Relaxed structures from a DFT study of interstitial Ti in TiSi2 (Cmcm)

They can include metastable forms and reference structures, such as a clean host or a free molecule. Learned potentials proposed many of the starting structures, and made any amorphous part.

A periodic cell (Si72Ti37), relaxed in r2SCAN:
109
Lattice="10.5808 0 0 0 0 10.6955 0 -13.514 0" pbc="T T T"
Si 0.044 -10.295 0.693
Si 5.33 -12.76 0.845
Si 3.579 -10.13 0.836
Si 7.027 -10.141 0.842
Si 10.577 -5.755 0.803
Si 8.771 -12.751 0.854
Si 1.766 -12.66 0.93
Ti 1.704 -8.164 0.89
Ti 8.851 -8.173 0.925
Ti 5.315 -8.149 0.88
Si 3.531 -6.021 0.914
Si 7.054 -5.957 0.883
Si 5.29 -3.385 0.889
Si 1.772 -3.35 0.885
Si 8.81 -3.349 0.883
Ti 0.008 -1.365 0.887
Ti 3.528 -1.38 0.881
Ti 7.05 -1.405 0.885
Ti 3.704 -12.249 2.673
Ti 7.015 -12.157 2.673
Ti 10.427 -12.165 2.673
Ti 1.921 -10.528 2.673
Si 8.555 -10.226 2.673
Si 5.267 -10.122 2.673
Si 0.021 -9.218 2.673
Si 3.496 -7.685 2.673
Si 7.057 -7.517 2.673
Si 10.571 -7.046 2.673
Ti 5.292 -5.36 2.673
Ti 1.791 -5.295 2.673
Ti 8.791 -5.285 2.673
Si 3.54 -3.352 2.673
Si 7.041 -3.358 2.673
Si 0.001 -3.312 2.673
Si 1.773 -0.803 2.673
Si 5.303 -0.795 2.673
Si 8.8 -0.778 2.673
Si 1.766 -12.66 4.416
Ti 8.851 -8.173 4.421
Si 3.531 -6.021 4.432
Si 5.33 -12.76 4.502
Si 8.771 -12.751 4.493
Si 3.579 -10.13 4.51
Si 7.027 -10.141 4.505
Ti 1.704 -8.164 4.457
Ti 5.315 -8.149 4.466
Si 7.054 -5.957 4.464
Si 10.577 -5.755 4.543
Si 5.29 -3.385 4.458
Si 1.772 -3.35 4.461
Si 8.81 -3.349 4.464
Ti 0.008 -1.365 4.459
Ti 3.528 -1.38 4.466
Ti 7.05 -1.405 4.462
Si 0.044 -10.295 4.653
Si 3.521 -7.564 6.235
Si 7.07 -7.545 6.234
Si 10.572 -7.496 6.226
Ti 1.788 -5.355 6.248
Ti 5.283 -5.367 6.233
Si 3.532 -3.367 6.235
Si 7.045 -3.377 6.242
Si 0.004 -3.348 6.246
Si 1.773 -0.759 6.226
Si 8.81 -0.821 6.248
Ti 10.556 -12.167 6.293
Ti 3.553 -12.129 6.263
Ti 7.051 -12.122 6.265
Si 1.796 -10.146 6.283
Si 5.289 -10.138 6.259
Si 8.796 -10.138 6.26
Ti 8.801 -5.337 6.257
Si 5.295 -0.825 6.252
Si 8.797 -12.755 8.021
Si 1.781 -12.726 8.021
Si 5.293 -12.749 8.021
Si -0.001 -10.142 8.021
Si 3.556 -10.14 8.021
Si 7.053 -10.128 8.021
Ti 1.757 -8.151 8.021
Ti 5.299 -8.145 8.021
Ti 8.822 -8.137 8.021
Si 3.537 -5.982 8.021
Si 7.038 -5.973 8.021
Si 0.003 -5.946 8.021
Si 1.772 -3.371 8.021
Si 5.285 -3.393 8.021
Si 8.813 -3.369 8.021
Ti 0.013 -1.389 8.021
Ti 3.521 -1.399 8.021
Ti 7.05 -1.408 8.021
Ti 10.556 -12.167 9.749
Ti 3.553 -12.129 9.779
Ti 7.051 -12.122 9.777
Si 1.796 -10.146 9.759
Si 5.289 -10.138 9.783
Si 8.796 -10.138 9.782
Si 3.521 -7.564 9.807
Si 7.07 -7.545 9.808
Si 10.572 -7.496 9.816
Ti 1.788 -5.355 9.794
Ti 5.284 -5.367 9.809
Ti 8.801 -5.337 9.785
Si 3.532 -3.367 9.807
Si 7.045 -3.377 9.8
Si 0.004 -3.348 9.796
Si 1.773 -0.759 9.816
Si 5.295 -0.825 9.79
Si 8.81 -0.821 9.794

A periodic cell (Si72Ti37), relaxed in r2SCAN:
109
Lattice="10.5808 0 0 0 0 10.6955 0 -13.514 0" pbc="T T T"
Ti 3.608 -1.531 0.599
Si 1.751 -3.424 0.725
Ti 10.472 -1.431 0.694
Si 8.769 -3.434 0.837
Si 5.307 -12.701 0.884
Si 8.831 -12.738 0.887
Si 0.018 -10.135 0.895
Si 7.07 -10.111 0.882
Si 3.531 -10.024 0.859
Ti 1.748 -8.091 0.878
Ti 5.301 -8.091 0.874
Ti 8.826 -8.141 0.889
Si 3.512 -5.95 0.882
Si 7.048 -5.984 0.882
Si 10.567 -5.965 0.885
Si 5.3 -3.439 0.862
Ti 7.09 -1.419 0.858
Si 1.796 -12.987 1.035
Ti 0.016 -12.115 2.672
Ti 7.051 -12.086 2.672
Ti 3.63 -11.74 2.673
Si 8.836 -10.113 2.672
Si 1.754 -10.039 2.672
Si 5.366 -9.984 2.672
Si 7.059 -7.553 2.672
Si -0.001 -7.538 2.672
Si 3.513 -7.524 2.672
Ti 5.284 -5.381 2.672
Ti 8.787 -5.397 2.672
Ti 1.744 -5.323 2.672
Si 10.374 -3.486 2.672
Si 3.573 -3.404 2.672
Si 7.032 -3.394 2.672
Ti 1.507 -1.878 2.672
Si 5.455 -0.858 2.672
Si 8.891 -0.786 2.672
Si 3.259 -0.451 2.672
Si 1.796 -12.987 4.309
Si 0.017 -10.135 4.449
Si 5.307 -12.701 4.461
Si 8.831 -12.738 4.457
Si 7.07 -10.111 4.463
Si 3.531 -10.024 4.486
Ti 1.748 -8.091 4.466
Ti 5.301 -8.091 4.471
Ti 8.826 -8.141 4.455
Si 3.512 -5.95 4.463
Si 7.047 -5.984 4.463
Si 10.567 -5.964 4.46
Si 5.3 -3.439 4.482
Si 8.769 -3.434 4.508
Ti 7.09 -1.419 4.487
Si 1.751 -3.424 4.619
Ti 3.608 -1.53 4.745
Ti 10.472 -1.431 4.65
Ti 0.018 -12.116 6.224
Ti 3.528 -12.097 6.211
Ti 7.061 -12.084 6.238
Si 1.767 -10.118 6.225
Si 5.297 -10.105 6.237
Si 8.834 -10.121 6.233
Si 3.523 -7.552 6.241
Si 7.062 -7.57 6.243
Si 10.573 -7.564 6.24
Ti 5.301 -5.415 6.25
Ti 8.797 -5.413 6.25
Ti 1.742 -5.415 6.258
Si 3.537 -3.474 6.299
Si 7.042 -3.409 6.261
Si 10.542 -3.437 6.282
Si 1.752 -0.753 6.302
Si 8.784 -0.755 6.287
Si 5.354 -0.726 6.28
Si 1.774 -12.654 8.02
Si 5.296 -12.651 8.02
Si 8.83 -12.659 8.02
Si 0.006 -10.149 8.02
Si 3.53 -10.133 8.02
Si 7.064 -10.123 8.02
Ti 1.756 -8.158 8.02
Ti 8.822 -8.156 8.02
Ti 5.295 -8.147 8.02
Si 3.524 -5.984 8.02
Si 7.054 -5.991 8.02
Si 10.562 -5.994 8.02
Si 1.746 -3.411 8.02
Si 5.31 -3.416 8.02
Si 8.787 -3.424 8.02
Ti 3.552 -1.423 8.02
Ti 7.062 -1.408 8.02
Ti 10.553 -1.42 8.02
Si 3.537 -3.474 9.741
Si 1.752 -0.753 9.738
Ti 0.018 -12.116 9.816
Ti 3.528 -12.097 9.829
Ti 7.061 -12.084 9.802
Si 1.767 -10.118 9.815
Si 5.297 -10.105 9.803
Si 8.834 -10.121 9.807
Si 3.523 -7.552 9.799
Si 7.062 -7.57 9.797
Si 10.573 -7.564 9.8
Ti 1.742 -5.415 9.782
Ti 5.301 -5.415 9.79
Ti 8.797 -5.413 9.79
Si 7.042 -3.409 9.779
Si 10.542 -3.437 9.758
Si 8.784 -0.755 9.753
Si 5.354 -0.726 9.76

A periodic cell (Si72Ti37), relaxed in r2SCAN:
109
Lattice="10.5808 0 0 0 0 10.6955 0 -13.514 0" pbc="T T T"
Si 3.59 -10.166 0.841
Si 10.553 -10.163 0.831
Ti 1.796 -8.186 0.846
Ti 5.368 -8.18 0.812
Si 3.537 -5.808 0.83
Si 1.764 -12.765 0.866
Si 5.319 -12.739 0.868
Si 8.822 -12.74 0.874
Si 7.095 -10.174 0.87
Ti 8.839 -8.158 0.917
Si 0.005 -5.994 0.944
Si 7.035 -5.957 0.903
Si 1.755 -3.384 0.905
Si 5.286 -3.357 0.888
Si 8.81 -3.362 0.905
Ti 3.525 -1.403 0.885
Ti 7.054 -1.385 0.887
Ti 10.579 -1.397 0.889
Si 1.74 -10.422 2.419
Si 3.787 -7.377 2.473
Ti 3.575 -12.211 2.62
Ti 10.564 -12.178 2.645
Si 5.347 -10.166 2.612
Ti 7.085 -12.147 2.661
Si 8.845 -10.136 2.679
Si 7.074 -7.547 2.668
Ti 1.771 -5.387 2.714
Ti 5.301 -5.313 2.672
Ti 8.784 -5.331 2.675
Si 3.514 -3.367 2.685
Si 7.043 -3.352 2.674
Si 10.569 -3.373 2.685
Si 1.763 -0.817 2.666
Si 5.299 -0.81 2.66
Si 8.818 -0.793 2.669
Si 0.072 -7.553 2.761
Ti 2.341 -8.604 3.808
Si 1.786 -12.737 4.431
Si 7.09 -10.172 4.449
Si 0.081 -10.099 4.396
Ti 5.35 -8.2 4.435
Si 5.319 -12.761 4.451
Si 8.832 -12.721 4.454
Si 3.772 -10.411 4.466
Ti 8.78 -8.132 4.481
Si 3.485 -6.071 4.462
Si 7.018 -5.968 4.46
Si 10.415 -5.797 4.514
Si 1.751 -3.374 4.476
Si 5.275 -3.371 4.464
Si 8.785 -3.341 4.461
Ti -0.001 -1.39 4.452
Ti 3.527 -1.391 4.457
Ti 7.051 -1.381 4.454
Ti 1.3 -7.7 5.042
Ti 0.027 -12.102 6.211
Ti 7.08 -12.141 6.236
Si 1.821 -10.097 6.174
Si 8.84 -10.126 6.237
Si 3.526 -7.621 6.24
Ti 5.262 -5.355 6.238
Si 3.511 -3.365 6.244
Si 7.016 -3.334 6.248
Si 10.541 -3.326 6.248
Si 1.76 -0.788 6.232
Si 5.297 -0.809 6.239
Si 8.821 -0.782 6.234
Ti 3.553 -12.167 6.258
Si 5.343 -10.164 6.267
Si 7.025 -7.528 6.254
Ti 1.705 -5.296 6.319
Ti 8.704 -5.268 6.285
Si 10.219 -7.324 6.477
Si 1.76 -12.723 8.011
Si 5.308 -12.739 8.016
Si 8.833 -12.718 8.009
Si 7.072 -10.17 8.019
Si 0.003 -10.131 8.007
Si 3.523 -10.142 8.01
Ti 5.284 -8.166 8.019
Si 3.516 -5.969 8.013
Si 7.015 -5.957 8.045
Si 1.747 -3.355 8.027
Si 5.275 -3.37 8.022
Si 8.792 -3.337 8.049
Ti 3.525 -1.383 8.016
Ti 7.046 -1.377 8.024
Ti 10.574 -1.379 8.022
Ti 8.728 -8.165 8.125
Ti 1.716 -8.129 8.056
Si 10.512 -5.778 8.132
Ti 0.001 -12.143 9.78
Ti 3.538 -12.15 9.777
Ti 7.07 -12.15 9.787
Si 1.772 -10.157 9.774
Si 5.313 -10.17 9.771
Si 8.82 -10.16 9.791
Si 3.541 -7.512 9.807
Si 7.049 -7.519 9.822
Si 10.562 -7.502 9.822
Ti 1.753 -5.34 9.814
Ti 5.288 -5.337 9.791
Si 3.518 -3.355 9.801
Si 10.568 -3.351 9.824
Si 7.039 -3.349 9.813
Si 1.762 -0.811 9.787
Si 5.292 -0.803 9.797
Si 8.818 -0.791 9.795
Ti 8.783 -5.33 9.859

A periodic cell (Si72Ti37), relaxed in r2SCAN:
109
Lattice="10.5808 0 0 0 0 10.6955 0 -13.514 0" pbc="T T T"
Si 8.831 -13.183 0.89
Si 1.781 -12.739 0.89
Si 5.3 -12.738 0.89
Ti 8.831 -10.911 0.891
Si 3.54 -10.136 0.89
Si 0.332 -10.033 0.89
Si 6.749 -10.033 0.89
Ti 8.831 -8.204 0.89
Ti 1.833 -8.097 0.89
Ti 5.247 -8.097 0.89
Si 0.014 -5.98 0.89
Si 3.54 -5.957 0.89
Si 7.066 -5.979 0.89
Si 1.784 -3.418 0.89
Si 5.297 -3.418 0.89
Si 8.831 -3.444 0.89
Ti 0.046 -1.479 0.891
Ti 7.035 -1.479 0.89
Ti 3.54 -1.422 0.89
Ti 0.028 -12.114 2.682
Ti 3.54 -12.124 2.685
Ti 7.053 -12.114 2.682
Si 1.828 -10.12 2.727
Si 5.253 -10.12 2.727
Si 0.017 -7.552 2.682
Si 7.063 -7.552 2.682
Si 3.54 -7.526 2.691
Ti 1.777 -5.378 2.676
Ti 5.303 -5.378 2.676
Ti 8.831 -5.385 2.677
Si 0.018 -3.414 2.681
Si 3.54 -3.393 2.676
Si 7.062 -3.414 2.681
Si 8.831 -0.994 2.749
Si 1.785 -0.798 2.673
Si 5.296 -0.798 2.673
Si 8.831 -9.992 2.965
Si 8.831 -12.769 4.436
Si 1.77 -12.738 4.45
Si 5.311 -12.738 4.45
Si 0.059 -10.131 4.504
Si 3.54 -10.144 4.486
Si 7.022 -10.131 4.504
Ti 1.797 -8.139 4.474
Ti 5.284 -8.139 4.474
Ti 8.831 -8.095 4.524
Si 0.022 -5.961 4.456
Si 3.54 -5.95 4.461
Si 7.059 -5.961 4.456
Si 1.784 -3.403 4.455
Si 5.297 -3.403 4.455
Si 8.831 -3.419 4.465
Ti 0.03 -1.433 4.476
Ti 3.54 -1.411 4.456
Ti 7.051 -1.433 4.476
Ti 0.017 -12.135 6.238
Ti 3.54 -12.129 6.238
Ti 7.064 -12.135 6.238
Si 1.8 -10.141 6.238
Si 5.28 -10.141 6.238
Si 8.831 -10.138 6.238
Si 0.042 -7.529 6.238
Si 3.54 -7.532 6.238
Si 7.038 -7.529 6.238
Ti 1.783 -5.367 6.238
Ti 5.298 -5.367 6.238
Ti 8.831 -5.379 6.238
Si 0.021 -3.397 6.238
Si 3.54 -3.381 6.238
Si 7.059 -3.396 6.238
Si 1.789 -0.795 6.238
Si 5.292 -0.795 6.238
Si 8.831 -0.805 6.238
Si 8.831 -12.77 8.04
Si 1.77 -12.738 8.026
Si 5.311 -12.738 8.026
Si 0.058 -10.131 7.973
Si 3.54 -10.144 7.99
Si 7.022 -10.131 7.973
Ti 1.797 -8.139 8.002
Ti 5.284 -8.139 8.002
Ti 8.831 -8.095 7.953
Si 0.022 -5.961 8.02
Si 3.54 -5.95 8.015
Si 7.059 -5.961 8.02
Si 1.784 -3.403 8.021
Si 5.296 -3.403 8.021
Si 8.831 -3.419 8.011
Ti 0.029 -1.433 8
Ti 3.54 -1.411 8.02
Ti 7.051 -1.433 8.001
Si 8.831 -9.993 9.512
Si 1.828 -10.12 9.749
Si 5.253 -10.12 9.749
Si 8.831 -0.994 9.727
Ti 0.028 -12.115 9.794
Ti 3.54 -12.124 9.791
Ti 7.053 -12.114 9.794
Si 0.017 -7.553 9.794
Si 7.063 -7.552 9.794
Si 3.54 -7.526 9.785
Ti 1.777 -5.378 9.8
Ti 5.303 -5.378 9.8
Ti 8.831 -5.385 9.799
Si 0.018 -3.414 9.795
Si 3.54 -3.393 9.8
Si 7.062 -3.414 9.795
Si 1.784 -0.798 9.803
Si 5.296 -0.798 9.803

A periodic cell (Si72Ti37), relaxed in r2SCAN:
109
Lattice="10.5808 0 0 0 0 10.6955 0 -13.514 0" pbc="T T T"
Si 5.309 -13.148 0.89
Si 1.83 -12.902 0.89
Si 8.845 -12.704 0.89
Si 5.027 -10.923 0.89
Ti 2.613 -10.577 0.89
Si 0.022 -10.091 0.89
Si 7.224 -10.046 0.89
Ti 5.288 -8.198 0.89
Ti 8.836 -8.105 0.89
Ti 1.686 -8.02 0.89
Si 0.004 -5.966 0.89
Si 3.521 -6.016 0.89
Si 7.038 -5.974 0.89
Si 1.757 -3.407 0.89
Si 5.3 -3.437 0.89
Si 8.829 -3.399 0.89
Ti 3.531 -1.476 0.89
Ti 0.011 -1.4 0.89
Ti 7.087 -1.449 0.89
Ti 7.01 -12.081 2.632
Ti 0.044 -12.074 2.668
Si 8.849 -10.106 2.687
Si 3.488 -7.617 2.678
Si 7.041 -7.535 2.675
Si 10.566 -7.517 2.705
Ti 1.755 -5.358 2.686
Ti 5.284 -5.379 2.673
Ti 8.81 -5.364 2.668
Si -0.001 -3.379 2.676
Si 3.528 -3.412 2.683
Si 7.062 -3.405 2.679
Si 5.307 -0.965 2.746
Si 1.778 -0.843 2.715
Si 8.831 -0.764 2.672
Ti 3.59 -12.172 2.765
Si 5.238 -10.019 2.925
Si 1.684 -9.941 2.912
Si 8.816 -12.7 4.437
Si 3.518 -5.96 4.438
Si 5.322 -12.79 4.468
Si 1.759 -12.733 4.467
Si 3.497 -10.106 4.544
Si 7.079 -10.125 4.464
Si 10.531 -10.117 4.503
Ti 1.73 -8.084 4.54
Ti 5.286 -8.098 4.495
Ti 8.797 -8.135 4.462
Si 7.053 -5.947 4.452
Si 10.561 -5.92 4.458
Si 1.759 -3.396 4.458
Si 5.295 -3.408 4.461
Si 8.82 -3.387 4.453
Ti 3.526 -1.428 4.487
Ti 7.084 -1.416 4.465
Ti 10.572 -1.398 4.456
Ti 3.53 -12.116 6.238
Ti 7.064 -12.114 6.238
Ti 10.564 -12.113 6.238
Si 1.711 -10.128 6.238
Si 5.309 -10.125 6.238
Si 8.787 -10.119 6.238
Si 3.528 -7.502 6.238
Si 7.061 -7.519 6.238
Si 10.53 -7.493 6.238
Ti 1.757 -5.359 6.238
Ti 5.288 -5.371 6.238
Ti 8.805 -5.35 6.238
Si 3.522 -3.392 6.238
Si 7.061 -3.385 6.238
Si 10.577 -3.369 6.238
Si 1.748 -0.799 6.238
Si 5.314 -0.835 6.238
Si 8.827 -0.752 6.238
Si 3.497 -10.106 7.932
Ti 1.73 -8.084 7.936
Si 5.322 -12.79 8.007
Si 1.76 -12.732 8.008
Si 8.816 -12.7 8.039
Si 7.079 -10.125 8.012
Si 10.532 -10.117 7.973
Ti 5.286 -8.098 7.981
Ti 8.797 -8.135 8.014
Si 3.518 -5.96 8.038
Si 7.053 -5.947 8.024
Si 10.561 -5.92 8.018
Si 1.759 -3.396 8.018
Si 5.295 -3.408 8.015
Si 8.82 -3.387 8.023
Ti 3.526 -1.428 7.989
Ti 7.084 -1.416 8.011
Ti 10.572 -1.398 8.02
Si 5.238 -10.019 9.551
Si 1.684 -9.941 9.565
Ti 3.59 -12.172 9.711
Si 5.307 -0.965 9.73
Ti 0.044 -12.074 9.808
Ti 7.01 -12.081 9.844
Si 8.849 -10.106 9.789
Si 3.488 -7.617 9.798
Si 7.041 -7.535 9.801
Si 10.566 -7.517 9.77
Ti 1.755 -5.358 9.79
Ti 5.284 -5.379 9.803
Ti 8.81 -5.363 9.808
Si -0.001 -3.379 9.8
Si 3.528 -3.412 9.793
Si 7.062 -3.405 9.797
Si 1.778 -0.843 9.761
Si 8.831 -0.764 9.804

A periodic cell (Si72Ti37), relaxed in r2SCAN:
109
Lattice="10.5808 0 0 0 0 10.6955 0 -13.514 0" pbc="T T T"
Si 1.777 -12.729 0.879
Si 5.303 -12.706 0.879
Si 8.829 -12.729 0.879
Si 0.013 -10.193 0.879
Si 3.547 -10.167 0.879
Si 7.06 -10.167 0.878
Ti 1.809 -8.229 0.878
Ti 5.303 -8.172 0.878
Ti 8.798 -8.229 0.879
Si 0.013 -6.418 0.878
Si 3.545 -5.974 0.878
Si 7.063 -5.974 0.878
Ti 0.013 -4.146 0.878
Si 5.303 -3.372 0.878
Si 2.096 -3.269 0.878
Si 8.511 -3.268 0.879
Ti 0.013 -1.44 0.878
Ti 3.596 -1.333 0.878
Ti 7.01 -1.333 0.879
Ti 0.013 -12.135 2.665
Ti 3.54 -12.127 2.664
Ti 7.066 -12.128 2.664
Si 1.781 -10.163 2.669
Si 8.825 -10.164 2.669
Si 5.303 -10.142 2.665
Si 0.013 -7.743 2.737
Si 3.547 -7.548 2.661
Si 7.059 -7.548 2.661
Ti 5.304 -5.36 2.673
Ti 1.792 -5.35 2.671
Ti 8.816 -5.35 2.671
Si 3.591 -3.355 2.716
Si 7.016 -3.356 2.715
Si 1.78 -0.788 2.671
Si 5.303 -0.761 2.68
Si 8.827 -0.788 2.67
Si 0.014 -3.229 2.953
Si 1.785 -12.71 4.444
Si 5.303 -12.7 4.449
Si 8.822 -12.71 4.444
Si 3.547 -10.152 4.444
Si 7.059 -10.152 4.444
Ti 5.303 -8.161 4.445
Si 0.014 -6.005 4.424
Si 3.534 -5.973 4.438
Si 7.073 -5.973 4.438
Si 0.013 -10.169 4.454
Ti 1.793 -8.182 4.464
Ti 8.814 -8.182 4.464
Si 1.822 -3.366 4.492
Si 5.304 -3.379 4.474
Si 8.785 -3.366 4.492
Ti 3.56 -1.374 4.463
Ti 7.047 -1.374 4.462
Ti 0.013 -1.331 4.512
Ti 0.013 -12.129 6.226
Ti 3.546 -12.117 6.226
Ti 7.061 -12.117 6.226
Si 1.784 -10.146 6.226
Si 5.303 -10.131 6.226
Si 8.822 -10.146 6.226
Si 0.013 -7.555 6.226
Si 3.552 -7.545 6.227
Si 7.055 -7.545 6.226
Ti 1.78 -5.371 6.226
Ti 5.304 -5.365 6.227
Ti 8.827 -5.371 6.226
Si 0.013 -3.373 6.226
Si 3.564 -3.376 6.226
Si 7.044 -3.376 6.226
Si 1.805 -0.764 6.226
Si 5.304 -0.768 6.226
Si 8.801 -0.765 6.226
Ti 0.013 -1.331 7.941
Si 1.785 -12.71 8.008
Si 5.303 -12.7 8.004
Si 8.822 -12.711 8.008
Si 0.013 -10.169 7.999
Si 3.547 -10.152 8.009
Si 7.06 -10.152 8.009
Ti 1.792 -8.182 7.989
Ti 5.303 -8.161 8.009
Ti 8.814 -8.182 7.988
Si 0.013 -6.005 8.028
Si 3.533 -5.973 8.015
Si 7.075 -5.973 8.015
Si 1.822 -3.367 7.961
Si 5.304 -3.379 7.978
Si 8.785 -3.367 7.961
Ti 3.56 -1.375 7.99
Ti 7.047 -1.374 7.99
Si 0.014 -3.23 9.499
Si 0.012 -7.744 9.716
Si 3.591 -3.355 9.737
Si 7.016 -3.356 9.737
Ti 0.013 -12.135 9.788
Ti 3.54 -12.127 9.789
Ti 7.067 -12.128 9.788
Si 1.781 -10.164 9.784
Si 8.825 -10.163 9.784
Si 5.303 -10.143 9.788
Si 3.547 -7.548 9.791
Si 7.06 -7.548 9.791
Ti 5.303 -5.36 9.779
Ti 8.816 -5.35 9.782
Ti 1.792 -5.35 9.782
Si 1.78 -0.788 9.782
Si 5.304 -0.761 9.773
Si 8.826 -0.788 9.782

A periodic cell (Si72Ti37), relaxed in r2SCAN:
109
Lattice="10.5808 0 0 0 0 10.6955 0 -13.514 0" pbc="T T T"
Si 2.134 -12.955 0.633
Si 7.01 -10.115 0.843
Ti 0.067 -1.47 0.791
Ti 3.649 -1.497 0.825
Si 5.328 -12.752 0.856
Si 8.826 -12.658 0.87
Si 3.513 -10.153 0.874
Si 10.532 -10.182 0.936
Ti 1.746 -8.177 0.899
Ti 5.273 -8.138 0.874
Ti 8.8 -8.112 0.852
Si 0.012 -5.978 0.878
Si 3.532 -5.983 0.876
Si 7.056 -5.956 0.871
Si 1.812 -3.439 0.862
Si 5.337 -3.432 0.862
Si 8.841 -3.4 0.866
Ti 7.091 -1.41 0.872
Ti 0.472 -12.579 2.068
Ti 3.573 -12.148 2.629
Si 8.581 -9.868 2.644
Si 0.022 -3.391 2.634
Si 3.568 -3.424 2.649
Si 7.078 -3.394 2.646
Si 1.938 -0.968 2.595
Si 5.335 -0.797 2.65
Si 8.868 -0.695 2.648
Ti 7.003 -12.079 2.675
Si 1.691 -10.181 2.714
Si 5.263 -10.107 2.661
Si 3.521 -7.558 2.656
Si 7.034 -7.518 2.659
Si 10.567 -7.543 2.679
Ti 1.773 -5.375 2.658
Ti 5.302 -5.384 2.656
Ti 8.826 -5.374 2.653
Ti 10.012 -11.675 3.301
Si 1.7 -12.726 4.349
Si 5.279 -12.732 4.442
Si 3.508 -10.143 4.431
Ti 5.268 -8.133 4.449
Si 3.535 -5.972 4.441
Si 7.054 -5.955 4.45
Si 0.009 -5.948 4.444
Si 1.784 -3.392 4.425
Si 5.31 -3.414 4.436
Si 8.839 -3.398 4.425
Ti 7.052 -1.452 4.438
Ti 0.001 -1.378 4.396
Ti 3.569 -1.434 4.435
Si 7.006 -10.113 4.498
Ti 1.789 -8.101 4.465
Ti 8.778 -8.068 4.49
Si 8.567 -12.902 4.637
Si 0.032 -9.858 4.691
Ti 3.514 -12.121 6.193
Si 5.258 -10.105 6.24
Si 0.008 -7.514 6.244
Si 3.531 -7.539 6.236
Si 7.034 -7.54 6.242
Ti 1.774 -5.369 6.221
Ti 5.298 -5.381 6.223
Ti 8.828 -5.362 6.225
Si 0.017 -3.381 6.205
Si 3.543 -3.403 6.205
Si 7.067 -3.408 6.222
Si 1.768 -0.771 6.166
Si 5.318 -0.808 6.207
Ti 6.985 -12.099 6.298
Ti 10.557 -12.093 6.264
Si 1.8 -10.117 6.279
Si 8.763 -10.113 6.269
Si 8.816 -0.957 6.28
Ti 3.57 -1.436 7.946
Si 1.791 -12.777 7.984
Si 5.304 -12.76 7.983
Si 8.812 -12.768 7.998
Si 0 -10.122 8.031
Si 3.533 -10.119 8.014
Si 7.04 -10.109 8.034
Ti 1.772 -8.136 8.026
Ti 5.283 -8.129 8.019
Ti 8.815 -8.129 8.029
Si 0.01 -5.954 8.019
Si 3.535 -5.974 8.01
Si 7.061 -5.962 8.009
Si 1.785 -3.415 7.982
Si 5.314 -3.416 7.992
Si 8.835 -3.411 8.004
Ti 0.019 -1.425 7.992
Ti 7.065 -1.428 8.015
Ti 0.056 -12.15 9.749
Ti 3.625 -12.114 9.68
Si 1.841 -0.988 9.674
Ti 7.069 -12.113 9.786
Si 1.77 -10.148 9.798
Si 5.28 -10.109 9.786
Si 8.83 -10.137 9.795
Si 0.012 -7.556 9.794
Si 3.52 -7.561 9.797
Si 7.045 -7.54 9.79
Ti 1.779 -5.386 9.784
Ti 5.307 -5.388 9.782
Ti 8.828 -5.383 9.789
Si 0.025 -3.41 9.778
Si 3.561 -3.428 9.756
Si 7.078 -3.395 9.783
Si 5.338 -0.808 9.761
Si 8.837 -0.796 9.793
